Crystal record: Rh2CoAl3 (Cmmm)

This crystal was modelled from Ru2CoAl3 (Cmmm; itself a constructed crystal) by replacing Ru by Rh.

We optimised the atoms and lattice with plane-wave r2SCAN in VASP, keeping the symmetry. For comparison we relaxed it with the machine-learned potential SevenNet-0.

Computing times, on virtual CPUs of a shared Intel Xeon server
Method | k-points | One run
r2SCAN (VASP) | 9×9×12 | not given
r2SCAN (GPAW) | 9×9×12 | 6.7 min on 8 CPUs
SevenNet-0 | n/a | under 1 s on 1 CPU
One run is the wall time to compute the 6-atom cell from scratch, at fixed geometry with those k-points, plus any analysis of its bands, orbitals and charges, which differs between methods.

The properties listed below are for a state with no moment on Co. The density of states is a broadened average over interpolated bands, and can be 20% or more from the value at the Fermi level itself.

The crystal is orthorhombic (Cmmm). Its primitive cell in extended XYZ format, in Å:
6
Lattice="2.0722 -6.2055 0 2.0722 6.2055 0 0 0 2.9401" pbc="T T T"
Al 2.072 0 1.47
Al 2.072 -4.213 1.47
Al 2.072 4.213 1.47
Co 0 0 0
Rh 2.072 -2.062 0
Rh 2.072 2.062 0

Formation energy (eV/atom): r2SCAN gives −0.952, SevenNet-0 gives −0.939
Volume per atom (Å³): r2SCAN gives 12.60, SevenNet-0 gives 13.01
Bulk modulus (GPa): SevenNet-0 gives 173
Density of states at E_F (states/eV per atom): r2SCAN gives 0.32

It has no band gap in r2SCAN, and the states at the Fermi level are mainly Co d and Rh d. RPA@r2SCAN in the program VASP has no result, as it didn't converge within the allowed steps.

At 0 K, SevenNet-0 finds no imaginary vibration in a supercell of 12 atoms.